Relaxed point defects in SnCNSF (Pnma)

Each is one defect in a periodic cell, named by the atoms that it adds and removes. Nearby atoms may have rearranged, and its site needn't be the most stable one. Unless it was free, the lattice is the bulk crystal's, which may come from another functional.

One interstitial N atom (C16F16N17S16Sn16, charge +1), loosely relaxed in r2SCAN+rVV10:
81
Lattice="7.599 -8.5847 0 7.599 8.5847 0 0 0 11.9052" pbc="T T T"
F 8.237 3.201 0.248
F 8.173 -1.12 0.331
F 8.205 -5.442 0.381
N 12.709 -1.152 0.447
N 5.178 -5.397 0.536
N 5.114 -1.185 0.541
N 5.206 3.16 0.504
F 8.09 7.266 0.556
Sn 8.639 5.245 0.99
Sn 8.635 -3.275 1.245
C 4.179 -1.321 1.248
Sn 8.64 0.966 1.19
C 11.828 3.285 1.229
C 11.859 -1.11 1.262
Sn 1.046 1.046 1.294
C 4.31 3.183 1.272
S 2.946 -1.461 2.294
S 10.594 3.384 2.266
S 10.724 -1.046 2.407
S 3.139 3.223 2.377
N 7.503 5.045 2.667
S 7.28 3.544 3.206
S 6.948 -1.074 3.546
S 6.929 -5.321 3.566
S 14.432 -0.719 3.632
C 8.298 3.342 4.557
C 8.111 -5.302 4.662
Sn 12.431 -3.058 4.665
C 8.104 -1.032 4.669
Sn 4.736 1.084 4.733
C 8.01 7.699 4.718
Sn 4.802 -3.17 4.816
Sn 12.412 1.171 4.756
N 9.009 -5.287 5.428
N 1.31 -1.033 5.47
N 8.985 -0.992 5.454
F 4.425 3.249 5.519
N 9.028 3.267 5.469
F 4.318 -1.024 5.595
F 11.956 -0.994 5.57
F 12.032 3.299 5.781
F 10.823 -3.163 6.203
F 3.162 1.125 6.223
F 3.155 -3.181 6.351
N 6.15 1.117 6.412
F 10.789 1.143 6.379
N 6.199 5.491 6.38
N 6.178 -3.064 6.517
N 13.784 1.138 6.459
Sn 10.433 -5.267 7.095
C 7.069 -7.445 7.242
Sn 2.686 -1.031 7.169
Sn 10.358 -1.013 7.163
C 7.028 1.086 7.201
C 7.062 5.426 7.183
C 7.086 -3.136 7.27
Sn 10.418 3.244 7.274
S 8.184 1.044 8.324
S 8.19 5.352 8.332
S 8.234 -7.456 8.356
S 8.267 -3.222 8.363
S 4.464 -3.265 9.501
S 12.068 -3.184 9.536
S 4.404 1.024 9.545
S 12.097 1.039 9.531
C 3.251 -3.242 10.539
C 10.892 -3.24 10.641
C 10.892 0.99 10.603
Sn 6.499 3.109 10.647
Sn 6.599 -5.44 10.745
Sn 6.543 -1.13 10.723
Sn 14.144 -1.105 10.712
C 3.238 0.948 10.654
N 9.894 5.394 11.236
N 9.973 0.948 11.343
N 9.997 -3.286 11.41
N 2.342 0.883 11.422
F 7.009 5.271 11.526
F 6.99 -3.287 11.61
F 6.964 1.011 11.609
F 7.004 -7.605 11.693

One interstitial N atom (C16F16N17S16Sn16, charge +3), loosely relaxed in r2SCAN+rVV10:
81
Lattice="7.599 -8.5847 0 7.599 8.5847 0 0 0 11.9052" pbc="T T T"
F 8.171 -5.404 0.38
N 5.135 -5.278 0.445
F 8.173 -1.049 0.392
F 8.269 3.403 0.383
F 8.246 7.333 0.407
N 5.135 -1.145 0.453
N 12.799 -1.11 0.566
N 5.234 3.294 0.61
Sn 8.858 5.368 0.822
C 4.196 -1.311 1.141
C 11.795 3.469 1.133
Sn 8.616 -3.238 1.269
C 11.878 -1.079 1.304
Sn 8.644 0.961 1.267
Sn 1.026 1.156 1.254
C 4.293 3.235 1.324
S 2.957 -1.484 2.185
S 10.555 3.634 2.176
S 10.68 -1.05 2.386
S 3.076 3.175 2.381
N 7.671 5.355 2.605
S 7.147 3.889 3.254
S 7.14 6.81 3.266
S 6.958 -5.363 3.588
S 6.953 -1.073 3.589
C 8.237 3.601 4.506
C 8.235 7.101 4.513
C 8.085 -5.374 4.745
Sn 4.923 -3.235 4.725
C 8.087 -1.093 4.737
Sn 12.106 -3.24 4.824
Sn 4.722 1.03 4.819
Sn 12.339 1.077 4.822
N 1.393 -1.226 5.362
N 8.986 3.344 5.361
N 8.946 -1.107 5.546
N 8.935 -5.388 5.561
F 11.983 3.19 5.623
F 4.393 -1.074 5.654
F 11.917 -1.089 5.654
F 4.311 3.2 5.653
F 3.201 -3.237 6.274
F 3.118 0.997 6.284
F 10.714 1.113 6.256
N 6.142 5.351 6.312
F 10.717 -3.235 6.444
N 6.254 -3.243 6.456
N 13.708 1.034 6.514
N 6.121 1.099 6.488
C 7 5.342 7.123
Sn 2.816 -1.141 7.229
C 7.031 1.122 7.241
Sn 10.418 3.245 7.216
C 7.027 -7.579 7.256
Sn 10.294 -5.43 7.279
C 7.122 -3.24 7.255
Sn 10.297 -1.045 7.271
S 8.223 -7.618 8.335
S 8.221 1.154 8.328
S 8.149 5.336 8.255
S 8.249 -3.236 8.409
S 4.601 -3.229 9.319
S 12.082 -3.215 9.592
S 4.447 1.023 9.557
S 12.046 1.099 9.551
C 3.378 -3.213 10.34
Sn 6.642 -5.374 10.673
C 10.896 -3.227 10.69
Sn 6.642 -1.049 10.681
Sn 14.087 -1.04 10.688
C 3.279 1.055 10.672
C 10.885 1.058 10.673
Sn 6.5 3.198 10.715
N 10.005 5.395 11.021
N 9.993 -3.241 11.449
N 2.391 1.08 11.449
F 7.026 -3.225 11.547
N 10.004 1.024 11.457
F 7.02 -7.553 11.627
F 7.031 1.105 11.635
F 7.117 5.367 11.554

One interstitial N atom (C16F16N17S16Sn16, charge -1), loosely relaxed in r2SCAN+rVV10:
81
Lattice="7.599 -8.5847 0 7.599 8.5847 0 0 0 11.9052" pbc="T T T"
F 8.309 -0.901 0.082
F 8.299 3.318 0.086
F 8.211 7.52 0.29
N 5.385 3.176 0.429
N 12.82 -1 0.515
N 5.304 -0.896 0.511
N 5.253 -5.269 0.564
F 8.258 -5.286 0.568
Sn 8.601 1.09 1.021
Sn 8.605 5.368 1.133
Sn 1.019 1.067 1.236
C 4.516 3.039 1.206
C 4.393 -0.994 1.256
C 11.929 -0.936 1.285
C 11.935 3.298 1.308
Sn 8.948 -3.266 1.732
S 3.198 -1.093 2.337
S 10.755 -0.829 2.389
S 3.349 2.877 2.414
S 10.728 3.269 2.375
N 10.509 -4.226 2.915
S 6.971 3.063 3.517
S 7.015 7.624 3.533
S 6.973 -5.275 3.557
S 6.921 -1.006 3.558
Sn 12.112 -3.397 4.326
C 8.118 3.142 4.642
C 8.051 -5.431 4.741
C 8.072 -0.969 4.682
Sn 12.443 1.06 4.742
C 8.165 7.585 4.652
Sn 4.814 -3.269 4.803
Sn 4.851 0.932 4.758
F 4.223 3.188 5.332
N 1.452 -1.033 5.436
N 9.001 3.195 5.425
F 11.932 -1.018 5.457
N 8.95 -0.949 5.469
N 8.859 -5.566 5.588
F 4.444 -1.108 5.735
F 12.031 3.245 5.688
F 10.593 -3.211 5.934
F 3.173 -3.228 6.285
F 3.246 1.067 6.34
F 10.817 1.088 6.269
N 6.225 -3.249 6.498
N 13.804 0.984 6.478
N 6.193 1.146 6.496
N 5.885 5.147 6.662
Sn 10.474 -1.127 7.043
Sn 10.441 -5.353 7.082
C 7.102 -7.538 7.245
Sn 2.72 -1.095 7.211
C 7.107 1.092 7.244
Sn 10.32 3.219 7.179
C 7.133 -3.229 7.253
C 6.873 5.254 7.297
S 8.202 5.385 8.249
S 8.278 -7.469 8.345
S 8.339 -3.206 8.322
S 8.302 1.034 8.322
S 4.432 -3.307 9.446
S 12.158 1.153 9.444
S 4.39 1.134 9.474
S 11.944 -3.171 9.626
Sn 6.668 3.298 10.47
C 3.302 -3.204 10.587
C 3.26 1.134 10.616
C 10.993 1.168 10.554
Sn 6.643 -1.125 10.655
Sn 14.182 -0.999 10.663
Sn 6.733 -5.17 10.843
C 10.979 -3.256 10.914
N 10.112 1.184 11.339
N 2.399 1.132 11.427
F 7.05 1.204 11.354
N 10.044 5.479 11.392
F 6.924 -3.118 11.543
F 6.976 5.41 11.509
F 7.034 -7.473 11.63
N 10.288 -3.357 11.864

One interstitial N atom (C16F16N17S16Sn16, charge -3), loosely relaxed in r2SCAN+rVV10:
81
Lattice="7.599 -8.5847 0 7.599 8.5847 0 0 0 11.9052" pbc="T T T"
F 8.302 3.267 0.048
N 10.2 -3.732 0.135
N 12.939 -1.069 0.373
F 8.178 -0.998 0.404
N 5.095 -5.511 0.454
N 5.121 -1.036 0.537
F 7.992 -5.477 0.584
N 5.606 3.462 0.863
Sn 8.501 5.416 0.931
C 12.072 -0.852 1.148
Sn 8.572 1.034 1.116
Sn 8.558 -7.49 1.33
C 4.229 -1.143 1.301
C 11.842 3.197 1.262
C 5.057 4.202 1.643
Sn 9.835 -3.852 2.301
S 10.934 -0.614 2.257
S 3.043 -1.274 2.382
S 10.697 3.338 2.385
N 4.492 4.921 2.49
S 2.782 2.279 2.603
S 6.987 -1.27 3.403
S 6.929 7.599 3.498
S 6.889 -5.387 3.586
S 7.079 3.27 3.553
Sn 4.662 1.146 4.408
C 8.122 -1.087 4.517
Sn 5.254 5.278 4.631
C 8.067 7.524 4.628
C 8.194 3.281 4.718
C 7.967 -5.313 4.775
Sn 4.82 -3.2 4.758
Sn 12.401 1.181 4.766
F 4.237 3.263 5.149
N 9.007 -0.942 5.29
N 1.34 -1.132 5.422
F 4.373 -1.081 5.508
F 11.986 -0.938 5.531
N 9.071 3.294 5.502
N 8.784 -5.225 5.62
F 12.072 3.272 5.77
F 10.735 -3.172 6.028
F 3.099 1.095 5.951
F 3.215 -3.188 6.293
F 10.756 1.15 6.262
N 5.97 1.321 6.409
N 6.211 -3.087 6.483
N 13.802 1.085 6.495
Sn 10.523 -5.169 6.975
Sn 10.377 -1.046 6.983
Sn 2.807 -0.94 7.058
C 6.895 1.235 7.14
N 5.946 4.717 7.138
C 7.137 -7.465 7.218
C 7.124 -3.154 7.231
Sn 10.363 3.303 7.292
C 6.987 4.993 7.629
S 8.118 1.127 8.199
S 8.363 -7.426 8.259
S 8.337 -3.22 8.288
S 8.401 5.37 8.342
S 4.428 -3.163 9.339
S 11.931 1.161 9.375
S 4.294 0.988 9.491
S 11.605 -3.166 9.697
C 3.364 -3.218 10.543
Sn 14.181 -0.969 10.457
C 10.77 1.07 10.481
C 3.144 1.085 10.618
Sn 6.683 -5.274 10.844
Sn 6.387 3.213 10.793
Sn 6.647 -1.244 10.851
C 10.787 -3.466 11.05
F 6.892 -7.54 11.213
F 6.991 5.373 11.238
N 9.885 0.991 11.259
N 2.288 1.177 11.424
N 10.175 5.322 11.419
F 6.897 1.113 11.623
F 6.759 -3.217 11.689
F 8.3 7.38 11.741

One interstitial N atom (C16F16N17S16Sn16, charge +2, atomic moments summing to 0.7 μB), loosely relaxed in r2SCAN+rVV10:
81
Lattice="7.599 -8.5847 0 7.599 8.5847 0 0 0 11.9052" pbc="T T T"
F 8.282 3.331 0.274
F 8.203 -5.425 0.395
F 8.165 -1.058 0.413
F 8.197 7.306 0.432
N 5.186 -5.384 0.498
N 5.119 -1.162 0.513
N 12.736 -1.115 0.509
N 5.201 3.22 0.547
Sn 8.771 5.33 0.855
C 4.175 -1.33 1.194
Sn 8.624 0.987 1.246
C 11.84 3.346 1.185
Sn 8.626 -3.267 1.279
C 11.852 -1.07 1.288
Sn 1.047 1.095 1.293
C 4.291 3.208 1.3
S 2.928 -1.534 2.219
S 10.593 3.528 2.204
S 10.691 -1.025 2.411
S 3.108 3.2 2.397
N 7.875 5.188 2.703
S 7.209 3.865 3.239
S 6.945 -1.077 3.545
S 6.943 -5.389 3.554
S 6.846 7.559 3.558
C 8.183 3.467 4.61
C 8.092 -5.366 4.687
Sn 4.849 -3.216 4.734
C 8.082 -1.065 4.688
C 8.014 7.549 4.675
Sn 12.288 -3.147 4.779
Sn 4.734 1.05 4.765
Sn 12.379 1.08 4.766
N 8.965 -5.347 5.481
F 4.314 -1.05 5.533
N 1.295 -1.037 5.459
N 8.948 -1.049 5.49
N 8.933 3.241 5.473
F 11.922 -1.049 5.634
F 4.385 3.236 5.593
F 12 3.234 5.667
F 3.155 -3.229 6.246
F 3.151 1.074 6.24
F 10.754 -3.199 6.314
F 10.749 1.126 6.305
N 6.139 5.408 6.428
N 6.194 -3.154 6.463
N 6.125 1.075 6.454
N 13.75 1.06 6.464
Sn 2.711 -1.094 7.144
C 7.047 -7.529 7.233
Sn 10.353 -5.358 7.173
C 7.082 -3.185 7.242
Sn 10.292 -1.034 7.213
C 7.025 1.088 7.219
Sn 10.45 3.225 7.233
C 7.023 5.383 7.209
S 8.222 -7.539 8.337
S 8.202 1.114 8.318
S 8.191 5.347 8.316
S 8.237 -3.218 8.366
S 4.575 -3.245 9.405
S 12.053 -3.197 9.564
S 4.443 1.024 9.567
S 12.055 1.077 9.558
C 3.341 -3.224 10.419
Sn 6.649 -5.419 10.722
C 10.875 -3.225 10.668
Sn 6.607 -1.105 10.733
Sn 14.1 -1.067 10.698
C 3.272 1.015 10.677
C 10.88 1.034 10.663
Sn 6.48 3.147 10.671
N 9.964 5.386 11.094
N 9.981 -3.25 11.439
N 9.988 0.997 11.436
N 2.38 0.997 11.45
F 7.019 -3.247 11.61
F 7.008 1.084 11.624
F 7.048 5.331 11.561
F 7.027 -7.582 11.662

One interstitial N atom (C16F16N17S16Sn16, charge -2, atomic moments summing to 0.7 μB), loosely relaxed in r2SCAN+rVV10:
81
Lattice="7.599 -8.5847 0 7.599 8.5847 0 0 0 11.9052" pbc="T T T"
F 8.343 3.275 0.105
F 8.246 7.492 0.123
N 5.07 -5.393 0.441
F 8.209 -1.026 0.371
F 7.994 -5.497 0.522
N 12.862 -1.102 0.469
N 5.179 -1.043 0.507
N 5.576 3.328 0.831
Sn 8.595 0.985 1.142
Sn 0.974 1.07 1.092
Sn 8.577 5.331 1.091
C 4.289 -1.151 1.275
C 11.997 -0.942 1.258
C 11.825 3.254 1.262
C 4.955 4.02 1.603
Sn 9.678 -3.899 2.12
S 3.11 -1.278 2.365
S 10.868 -0.764 2.387
S 10.697 3.321 2.411
N 4.319 4.684 2.444
S 2.627 2.158 2.525
S 7.018 7.832 3.378
S 6.963 -1.204 3.461
S 6.81 -5.321 3.601
S 7.068 3.222 3.574
C 8.136 -1.046 4.543
Sn 4.75 1.059 4.529
C 8.124 7.684 4.536
Sn 5.163 5.286 4.577
C 7.939 -5.279 4.746
C 8.177 3.272 4.742
Sn 4.8 -3.205 4.8
Sn 12.385 1.183 4.78
F 4.238 3.285 5.109
N 9.046 -0.923 5.291
N 1.363 -1.04 5.359
N 9.043 3.306 5.539
N 8.799 -5.225 5.55
F 4.371 -1.02 5.58
F 12.07 -0.895 5.64
F 12.007 3.307 5.774
F 10.779 -3.15 5.953
F 3.146 1.154 6.04
F 3.183 -3.143 6.342
F 10.764 1.157 6.329
N 6.05 1.266 6.377
N 6.196 -3.104 6.522
N 13.811 1.169 6.462
Sn 10.502 -5.17 6.93
N 5.974 4.789 6.907
Sn 10.402 -1.04 7.002
Sn 2.727 -0.947 7.085
C 6.955 1.196 7.136
C 7.119 -7.404 7.218
C 7.122 -3.169 7.253
Sn 10.35 3.294 7.308
C 6.97 5.046 7.493
S 8.138 1.111 8.229
S 8.31 -7.391 8.298
S 8.352 -3.24 8.29
S 8.308 5.39 8.34
S 4.403 -3.151 9.391
S 12.006 1.112 9.426
S 4.36 1.024 9.475
S 11.756 -3.126 9.639
C 10.851 1.041 10.544
C 3.14 1.063 10.514
C 3.318 -3.175 10.581
Sn 14.144 -1.051 10.593
Sn 6.613 -5.211 10.783
Sn 6.68 -1.228 10.802
Sn 6.467 3.21 10.81
C 10.864 -3.499 10.93
N 2.205 1.115 11.236
N 9.975 0.982 11.332
F 7.03 5.418 11.404
N 10.107 5.399 11.437
F 6.904 -7.557 11.488
F 6.825 -3.231 11.623
F 6.984 1.101 11.559
N 10.208 -3.818 11.861

One interstitial S atom (C16F16N16S17Sn16, charge -2), loosely relaxed in r2SCAN+rVV10:
81
Lattice="7.599 -8.5847 0 7.599 8.5847 0 0 0 11.9052" pbc="T T T"
F 8.25 7.449 0.07
F 8.092 3.235 0.293
F 8.297 -1.052 0.405
N 5.136 -5.538 0.527
N 12.897 -0.637 0.508
N 5.135 2.483 0.538
F 8.067 -5.452 0.629
N 5.279 -0.945 0.59
Sn 8.443 5.355 1.051
Sn 8.547 1.044 1.169
C 4.362 -1.048 1.325
C 12.03 -0.597 1.307
Sn 1.076 1.055 1.252
C 4.46 3.247 1.263
C 11.875 3.157 1.328
S 4.606 4.986 1.489
Sn 9.58 -3.561 1.661
S 3.044 2.667 2.326
S 3.144 -1.165 2.375
S 10.886 -0.585 2.441
S 10.722 3.276 2.449
S 6.996 -1.141 3.537
S 6.987 -5.331 3.591
S 6.874 3.395 3.618
S 6.864 7.466 3.614
C 8.166 -1.091 4.636
Sn 4.799 1.138 4.64
Sn 4.838 -3.168 4.707
C 8.069 3.322 4.697
C 8.066 7.496 4.682
C 8.085 -5.316 4.764
Sn 12.463 1.165 4.822
Sn 4.828 5.425 4.785
N 1.383 -1.063 5.426
N 9.076 -1.054 5.391
N 8.991 3.268 5.434
F 4.305 3.248 5.507
N 8.925 -5.294 5.593
F 4.411 -1.048 5.564
F 12.032 3.28 5.687
F 12.044 -0.98 5.769
F 3.187 -3.177 6.222
F 3.169 1.09 6.158
F 10.769 1.152 6.26
F 10.774 -3.179 6.363
N 6.116 1.2 6.43
N 6.189 -3.119 6.459
N 13.793 1.174 6.591
N 6.136 5.275 6.584
Sn 2.795 -1.023 7.12
Sn 10.421 -5.333 7.181
C 7.093 -3.184 7.217
Sn 10.347 -1.011 7.19
C 7.03 1.16 7.18
Sn 10.348 3.286 7.179
C 7.135 -7.451 7.305
C 7.077 5.362 7.297
S 8.358 -7.494 8.348
S 8.277 -3.258 8.303
S 8.213 1.115 8.266
S 8.299 5.441 8.338
S 4.386 -3.216 9.448
S 11.968 1.22 9.439
S 11.814 -3.121 9.532
S 4.394 0.909 9.467
C 10.628 -3.412 10.569
C 3.247 -3.298 10.584
Sn 14.161 -0.944 10.617
C 3.25 0.997 10.599
C 10.862 1.167 10.61
Sn 6.333 3.017 10.787
Sn 6.688 -5.219 10.891
Sn 6.726 -1.319 10.87
N 9.737 -3.652 11.318
F 7.19 0.999 11.344
F 7.109 -7.494 11.366
N 2.38 1.079 11.39
N 9.988 5.215 11.392
F 6.955 5.413 11.402
N 10.04 1.124 11.455
F 6.745 -3.25 11.862

One interstitial S atom (C16F16N16S17Sn16, charge -1, atomic moments summing to 0.7 μB), loosely relaxed in r2SCAN+rVV10:
81
Lattice="7.599 -8.5847 0 7.599 8.5847 0 0 0 11.9052" pbc="T T T"
F 8.238 7.495 0.145
F 8.053 3.23 0.319
F 8.338 -1.054 0.367
N 5.181 -5.468 0.544
F 8.16 -5.418 0.533
N 12.875 -0.676 0.497
N 5.29 -1.003 0.619
N 5.051 2.547 0.637
Sn 8.457 5.332 1.085
Sn 1.021 0.974 1.247
Sn 8.607 1.012 1.216
C 4.352 -1.063 1.335
C 12.004 -0.651 1.293
C 11.889 3.186 1.317
Sn 9.235 -3.564 1.36
C 4.326 3.286 1.381
S 4.659 4.973 1.389
S 3.117 -1.134 2.366
S 10.858 -0.675 2.425
S 3.009 2.726 2.388
S 10.708 3.258 2.41
S 7.035 -5.259 3.54
S 7.005 -1.133 3.527
S 6.892 3.347 3.61
S 6.879 7.448 3.615
C 8.121 -5.284 4.728
Sn 4.816 -3.167 4.705
C 8.151 -1.09 4.653
Sn 4.815 1.128 4.718
C 8.08 3.295 4.697
C 8.06 7.486 4.707
Sn 12.446 1.159 4.802
Sn 4.798 5.419 4.767
N 9.038 -1.063 5.435
N 8.992 3.257 5.447
N 1.363 -1.065 5.468
N 8.946 -5.303 5.57
F 4.389 -1.046 5.577
F 4.352 3.245 5.599
F 12.003 -0.998 5.69
F 12.028 3.279 5.656
F 3.178 -3.177 6.24
F 3.174 1.09 6.222
F 10.772 1.141 6.255
F 10.792 -3.176 6.377
N 6.184 -3.124 6.425
N 6.152 1.142 6.471
N 6.186 5.384 6.485
N 13.785 1.148 6.559
Sn 2.793 -1.041 7.146
Sn 10.402 -5.33 7.21
C 7.075 -3.173 7.198
Sn 10.369 -1.018 7.189
C 7.044 1.155 7.245
Sn 10.366 3.283 7.175
C 7.111 -7.465 7.293
C 7.085 5.378 7.252
S 8.235 -3.233 8.311
S 8.315 -7.496 8.36
S 8.206 1.172 8.36
S 8.25 5.364 8.362
S 4.442 -3.222 9.516
S 11.965 -3.133 9.469
S 4.428 0.964 9.518
S 12.005 1.226 9.479
C 10.718 -3.401 10.435
C 3.266 -3.297 10.615
Sn 14.171 -0.966 10.622
C 3.266 1 10.638
C 10.877 1.184 10.626
Sn 6.648 -5.255 10.817
Sn 6.336 3.012 10.819
Sn 6.718 -1.29 10.851
N 9.768 -3.626 11.113
F 7.098 -7.469 11.424
N 2.389 1.032 11.424
F 7.114 1.01 11.443
N 10.029 1.15 11.446
N 9.977 5.223 11.388
F 7.006 5.451 11.4
F 6.926 -3.255 11.837

One interstitial C atom (C17F16N16S16Sn16, charge +2), loosely relaxed in r2SCAN+rVV10:
81
Lattice="7.599 -8.5847 0 7.599 8.5847 0 0 0 11.9052" pbc="T T T"
F 8.242 3.358 0.326
F 8.188 -5.41 0.387
F 8.185 -1.05 0.406
F 8.222 7.37 0.351
N 5.172 -5.34 0.486
N 5.172 -1.093 0.494
N 12.793 -1.101 0.506
N 5.221 3.268 0.531
Sn 8.706 5.36 0.896
C 4.242 -1.228 1.204
Sn 8.642 1.004 1.249
Sn 1.032 1.102 1.238
C 11.841 3.378 1.197
Sn 8.632 -3.248 1.258
C 11.889 -1.075 1.266
C 4.304 3.213 1.273
S 10.613 3.523 2.244
S 3.012 -1.376 2.25
S 10.708 -1.05 2.364
S 3.109 3.155 2.356
C 7.553 5.355 2.641
S 7.112 3.848 3.323
S 7.109 6.856 3.333
S 6.956 -5.373 3.563
S 6.948 -1.064 3.561
C 8.229 3.53 4.567
C 8.228 7.18 4.574
C 8.085 -5.377 4.716
Sn 4.884 -3.228 4.726
C 8.087 -1.083 4.705
Sn 12.172 -3.238 4.812
Sn 4.73 1.037 4.794
Sn 12.334 1.087 4.786
N 1.408 -1.178 5.413
N 9.002 3.318 5.415
N 8.937 -5.385 5.533
N 8.948 -1.095 5.511
F 4.407 -1.065 5.648
F 11.928 -1.085 5.635
F 4.32 3.205 5.647
F 12.001 3.194 5.621
F 3.217 -3.228 6.289
F 3.134 1.017 6.275
F 10.728 1.11 6.25
F 10.71 -3.23 6.403
N 6.121 5.359 6.397
N 6.227 -3.23 6.458
N 13.735 1.028 6.46
N 6.142 1.113 6.459
C 7.045 -7.577 7.214
C 7.103 -3.231 7.25
Sn 2.817 -1.114 7.223
Sn 10.314 -1.049 7.23
C 7.05 1.123 7.215
Sn 10.426 3.243 7.21
C 7.013 5.348 7.17
Sn 10.304 -5.405 7.251
S 8.23 -7.603 8.306
S 8.236 1.138 8.306
S 8.194 5.34 8.27
S 8.244 -3.231 8.389
S 4.531 -3.224 9.428
S 12.046 -3.22 9.54
S 4.443 1.012 9.531
S 12.039 1.112 9.523
C 3.335 -3.214 10.486
C 3.276 1.036 10.644
C 10.88 1.063 10.646
Sn 6.628 -5.382 10.712
C 10.877 -3.234 10.652
Sn 6.631 -1.059 10.723
Sn 14.104 -1.038 10.655
Sn 6.516 3.184 10.668
N 9.996 5.383 11.209
N 9.984 -3.248 11.424
N 10 1.018 11.432
N 2.389 1.06 11.422
F 7.074 5.362 11.436
F 7.014 -7.555 11.62
F 7.015 -3.232 11.595
F 7.027 1.097 11.621

One interstitial C atom (C17F16N16S16Sn16, charge +1, atomic moments summing to 0.7 μB), loosely relaxed in r2SCAN+rVV10:
81
Lattice="7.599 -8.5847 0 7.599 8.5847 0 0 0 11.9052" pbc="T T T"
F 8.219 -5.4 0.354
F 8.214 -1.059 0.362
F 8.216 3.273 0.361
F 8.197 7.441 0.389
N 5.238 -5.403 0.502
N 5.227 -1.052 0.499
N 12.792 -1.077 0.502
N 5.2 3.223 0.509
Sn 8.811 5.359 0.944
Sn 8.629 -3.237 1.228
Sn 8.621 1.036 1.232
Sn 1.018 1.084 1.233
C 4.348 -1.07 1.286
C 11.894 -1.061 1.268
C 4.299 3.193 1.27
C 11.956 3.194 1.288
S 3.191 -1.082 2.41
S 10.716 -1.041 2.369
S 3.118 3.158 2.367
S 10.798 3.199 2.409
C 7.401 5.359 2.651
S 7.038 3.846 3.383
S 7.036 6.87 3.391
S 6.938 -5.36 3.572
S 6.935 -1.079 3.57
C 8.177 3.531 4.602
C 8.173 7.186 4.61
C 8.079 -5.372 4.712
Sn 4.88 -3.228 4.701
C 8.079 -1.086 4.706
Sn 12.132 -3.232 4.785
Sn 4.756 1.039 4.784
Sn 12.358 1.087 4.787
N 1.399 -1.196 5.414
N 9.002 3.333 5.407
N 8.944 -5.386 5.514
N 8.948 -1.087 5.505
F 4.414 -1.063 5.648
F 12.015 3.191 5.644
F 11.911 -1.087 5.657
F 4.305 3.212 5.66
F 3.133 1.012 6.25
F 10.731 1.115 6.239
F 3.21 -3.227 6.265
N 6.261 -3.223 6.411
F 10.684 -3.229 6.4
N 6.063 5.357 6.376
N 13.738 1.038 6.497
N 6.135 1.102 6.493
C 6.962 5.351 7.14
C 7.056 -7.576 7.242
Sn 10.298 -5.415 7.246
C 7.12 -3.226 7.221
Sn 2.815 -1.132 7.22
Sn 10.306 -1.04 7.236
C 7.052 1.12 7.237
Sn 10.42 3.261 7.213
S 8.14 5.347 8.24
S 8.252 -7.608 8.316
S 8.25 1.141 8.311
S 8.24 -3.232 8.38
S 4.593 -3.235 9.41
S 12.047 -3.223 9.517
S 4.424 1.003 9.513
S 12.029 1.122 9.513
C 3.239 -3.204 10.269
C 10.883 -3.231 10.633
C 3.274 1.02 10.644
C 10.876 1.09 10.641
Sn 6.615 -5.392 10.701
Sn 6.616 -1.064 10.704
Sn 14.172 -1.097 10.703
Sn 6.574 3.229 10.703
N 9.782 5.41 10.811
N 9.996 -3.24 11.412
N 2.402 1.041 11.44
N 10.002 1.055 11.434
F 7.024 5.356 11.535
F 7.026 -7.546 11.601
F 7.016 -3.231 11.594
F 7.022 1.085 11.602

One interstitial Sn atom (C16F16N16S16Sn17, charge +2), relaxed in r2SCAN+rVV10:
81
Lattice="7.599 -8.5847 0 7.599 8.5847 0 0 0 11.9052" pbc="T T T"
F 8.222 3.282 0.212
F 8.182 7.435 0.237
F 8.197 -5.398 0.29
F 8.193 -1.064 0.296
N 5.225 -5.349 0.414
N 5.216 -1.106 0.423
N 12.83 -1.122 0.57
N 5.262 3.289 0.623
Sn 0.979 1.005 1.121
Sn 8.588 1.073 1.125
Sn 8.568 -3.245 1.189
C 4.33 -1.174 1.19
C 11.941 3.294 1.187
Sn 9.159 5.324 1.233
C 11.868 -0.959 1.263
C 4.286 3.088 1.291
Sn 6.202 5.359 1.752
S 3.144 -1.243 2.302
S 10.688 -0.901 2.336
S 3.086 2.99 2.332
S 10.76 3.348 2.306
S 6.943 -5.396 3.565
S 6.94 -1.042 3.553
S 6.983 3.062 3.583
S 6.982 7.66 3.606
C 8.092 -5.409 4.697
C 8.088 -1.048 4.686
C 8.156 3.259 4.679
C 8.163 7.475 4.695
Sn 4.884 -3.219 4.792
Sn 4.773 1.026 4.801
Sn 12.37 1.113 4.793
Sn 12.324 -3.224 4.977
N 8.965 -5.421 5.492
N 1.45 -1.216 5.465
N 8.959 -1.055 5.483
N 9.035 3.374 5.455
F 4.433 -1.078 5.691
F 11.944 -1.079 5.671
F 4.347 3.215 5.674
F 12.027 3.217 5.68
F 3.163 1.029 6.332
F 10.742 1.109 6.299
F 3.279 -3.223 6.378
F 10.723 -3.223 6.369
N 6.275 -3.218 6.465
N 6.187 1.106 6.462
N 13.767 1.058 6.466
N 6.116 5.371 6.646
C 7.051 -7.561 7.247
Sn 10.307 -5.437 7.236
Sn 2.804 -1.119 7.229
Sn 10.299 -1.007 7.226
Sn 10.401 3.255 7.214
C 7.15 -3.22 7.257
C 7.06 1.123 7.255
C 7.041 5.354 7.381
S 8.213 -7.602 8.366
S 8.294 -3.223 8.39
S 8.212 1.145 8.383
S 8.243 5.337 8.453
S 4.589 -3.226 9.378
S 11.966 -3.21 9.46
S 4.473 1.021 9.492
S 12.074 1.118 9.486
C 3.493 -3.231 10.538
Sn 6.672 -5.381 10.585
C 10.865 -3.231 10.634
Sn 6.657 -1.076 10.592
Sn 14.153 -1.036 10.585
C 3.277 1.01 10.572
C 10.88 1.089 10.568
Sn 6.559 3.165 10.601
N 2.363 1.004 11.32
N 9.966 1.059 11.316
N 10.236 5.353 11.358
F 6.968 -7.537 11.511
N 10.03 -3.25 11.471
F 7.026 -3.229 11.518
F 6.968 1.082 11.528
F 6.779 5.356 11.505
